Relaxed crystal structures

PbS2 (I4/mcm), relaxed in r2SCAN+rVV10:
{"group": "I4/mcm", "cell": {"a": 6.123, "c": 7.492}, "sites": [["Pb", "4a", 0, 0, 0.25], ["S", "8h", 0.12, 0.62, 0]]}

TlPb2Se6 (I4/mcm), relaxed in r2SCAN+rVV10:
{"group": "I4/mcm", "cell": {"a": 6.375, "c": 24.299}, "sites": [["Tl", "4a", 0, 0, 0.25], ["Pb", "8f", 0, 0, 0.0834], ["Se", "8h", 0.1305, 0.6305, 0], ["Se", "16l", 0.3702, 0.8702, 0.16]]}

PbSe3 (I4/mcm), relaxed in r2SCAN+rVV10:
{"group": "I4/mcm", "cell": {"a": 6.247, "c": 22.509}, "sites": [["Pb", "8f", 0, 0, 0.0942], ["Se", "8h", 0.1317, 0.6317, 0], ["Se", "16l", 0.3694, 0.8694, 0.1745]]}

PbAuSe3 (I4/mcm), relaxed in r2SCAN+rVV10:
{"group": "I4/mcm", "cell": {"a": 6.522, "c": 23.616}, "sites": [["Au", "8e", 0.25, 0.25, 0.25], ["Pb", "8f", 0, 0, 0.0817], ["Se", "8h", 0.1289, 0.6289, 0], ["Se", "16l", 0.3684, 0.8684, 0.1566]]}

AgPb2Se6 (I4/mcm), relaxed in r2SCAN+rVV10:
{"group": "I4/mcm", "cell": {"a": 6.264, "c": 22.897}, "sites": [["Ag", "4a", 0, 0, 0.25], ["Pb", "8f", 0, 0, 0.0889], ["Se", "8h", 0.1331, 0.6331, 0], ["Se", "16l", 0.3675, 0.8675, 0.1745]]}

LiPb2Se6 (I4/mcm), relaxed in r2SCAN+rVV10:
{"group": "I4/mcm", "cell": {"a": 6.203, "c": 23.287}, "sites": [["Li", "4a", 0, 0, 0.25], ["Pb", "8f", 0, 0, 0.0905], ["Se", "8h", 0.1341, 0.6341, 0], ["Se", "16l", 0.3657, 0.8657, 0.1749]]}

AgPb3Se4 (I4/mcm), relaxed in r2SCAN+rVV10:
{"group": "I4/mcm", "cell": {"a": 8.542, "c": 11.917}, "sites": [["Ag", "4d", 0, 0.5, 0], ["Pb", "4c", 0, 0, 0], ["Pb", "8e", 0.25, 0.25, 0.25], ["Se", "4a", 0, 0, 0.25], ["Se", "4b", 0, 0.5, 0.25], ["Se", "8h", 0.2135, 0.7135, 0]]}

Pb3AuS4 (I4/mmm), relaxed in r2SCAN+rVV10:
{"group": "I4/mmm", "cell": {"a": 8.281, "c": 11.746}, "sites": [["Au", "2a", 0, 0, 0], ["Au", "2b", 0, 0, 0.5], ["Pb", "4c", 0, 0.5, 0], ["Pb", "8f", 0.25, 0.25, 0.25], ["S", "8h", 0.2043, 0.2043, 0], ["S", "4e", 0, 0, 0.3032], ["S", "4d", 0, 0.5, 0.25]]}

PbTe3 (I4/mcm), relaxed in r2SCAN+rVV10:
{"group": "I4/mcm", "cell": {"a": 6.72, "c": 24.336}, "sites": [["Pb", "8f", 0, 0, 0.0942], ["Te", "8h", 0.1453, 0.6453, 0], ["Te", "16l", 0.3557, 0.8557, 0.1762]]}

RhPb2 (I4/mcm), relaxed in r2SCAN+rVV10:
{"group": "I4/mcm", "cell": {"a": 6.684, "c": 5.847}, "sites": [["Rh", "4a", 0, 0, 0.25], ["Pb", "8h", 0.1652, 0.6652, 0]]}
